Relaxed crystal structures

GdBiO3 (R-3), relaxed in HSE06:
{"group": "R-3", "cell": {"a": 6.102, "c": 14.976}, "sites": [["Gd", "6c", 0, 0, 0.1368], ["Bi", "6c", 0, 0, 0.3518], ["O", "18f", 0.0436, 0.2869, 0.7458]]}

FeAlO3 (R-3), relaxed in HSE06:
{"group": "R-3", "cell": {"a": 4.899, "c": 13.435}, "sites": [["Fe", "6c", 0, 0, 0.1403], ["Al", "6c", 0, 0, 0.3475], ["O", "18f", 0.0138, 0.3124, 0.2542]]}

FeTiO3 (R-3), relaxed in HSE06:
{"group": "R-3", "cell": {"a": 5.069, "c": 14.16}, "sites": [["Fe", "6c", 0, 0, 0.1453], ["Ti", "6c", 0, 0, 0.3543], ["O", "18f", 0.0168, 0.3739, 0.9224]]}
